Relaxed structures: F-43m AlAs(110) on Cm ScAl3N4(010) [wurtzite (11-20)]

5 cells of AlAs(110) on 2 of ScAl3N4(010), with [001] along [001]; the film is strained by +0.9% and −1.3% in the plane and +0.4% along its normal. The learned potential PET-MAD placed the film on the substrate, for up to three pairs of terminations. DFT then relaxed up to 6 Å on each side of the interface, with the rest of the substrate held and the rest of the film rigid, and the same atoms of each slab alone.

The strained slab of F-43m AlAs(110) alone (45 Al and 45 As atoms), relaxed in r2SCAN+rVV10:
90
Lattice="5.592 0 0 0.0007 20.2223 0 0 0 30.24" pbc="T T F"
As 3.374 3.943 6.865
As 3.375 7.988 6.865
As 3.375 12.032 6.865
As 3.375 16.077 6.865
As 3.375 20.121 6.865
Al 4.516 1.924 7.542
Al 4.516 5.968 7.542
Al 4.517 10.013 7.542
Al 4.517 14.058 7.542
Al 4.517 18.102 7.542
Al 2.164 3.942 8.998
Al 2.164 7.986 8.998
Al 2.165 12.031 8.999
Al 2.165 16.076 8.998
Al 2.165 20.12 8.999
As 0.764 1.92 9.112
As 0.764 5.964 9.112
As 0.765 10.009 9.112
As 0.765 14.053 9.112
As 0.765 18.099 9.112
Al 4.934 1.925 11.12
As 3.53 3.947 11.079
Al 4.934 5.969 11.12
As 3.53 7.991 11.079
Al 4.935 10.013 11.12
As 3.531 12.035 11.079
Al 4.935 14.057 11.12
As 3.531 16.08 11.079
Al 4.934 18.102 11.12
As 3.531 20.125 11.079
As 0.76 1.923 13.107
Al 2.153 3.944 13.107
As 0.76 5.967 13.107
Al 2.153 7.989 13.107
As 0.76 10.012 13.107
Al 2.153 12.033 13.107
As 0.76 14.056 13.107
Al 2.154 16.078 13.107
As 0.761 18.101 13.107
Al 2.154 20.122 13.107
Al 4.949 1.922 15.119
As 3.556 3.945 15.118
Al 4.949 5.967 15.119
As 3.556 7.989 15.118
Al 4.949 10.011 15.119
As 3.556 12.034 15.118
Al 4.949 14.056 15.119
As 3.557 16.078 15.118
Al 4.95 18.1 15.119
As 3.557 20.123 15.118
As 0.76 1.923 17.13
Al 2.153 3.944 17.13
As 0.76 5.967 17.13
Al 2.153 7.989 17.13
As 0.76 10.012 17.13
Al 2.153 12.033 17.13
As 0.76 14.056 17.13
Al 2.154 16.078 17.13
As 0.761 18.101 17.13
Al 2.154 20.122 17.13
Al 4.932 1.924 19.117
Al 4.932 5.969 19.117
Al 4.933 10.013 19.117
Al 4.933 14.058 19.117
Al 4.933 18.102 19.117
As 3.528 3.947 19.16
As 3.528 7.991 19.16
As 3.528 12.036 19.16
As 3.528 16.08 19.16
As 3.528 20.124 19.16
As 0.766 1.92 21.126
As 0.766 5.965 21.126
As 0.766 10.009 21.126
As 0.767 14.053 21.126
As 0.767 18.098 21.126
Al 2.166 3.942 21.242
Al 2.166 7.987 21.242
Al 2.166 12.031 21.242
Al 2.166 16.076 21.242
Al 2.166 20.12 21.242
Al 4.518 1.924 22.697
Al 4.518 5.968 22.697
Al 4.519 10.013 22.697
Al 4.519 14.057 22.697
Al 4.519 18.102 22.697
As 3.378 3.943 23.375
As 3.379 7.988 23.375
As 3.379 12.032 23.375
As 3.379 16.077 23.375
As 3.379 20.121 23.375
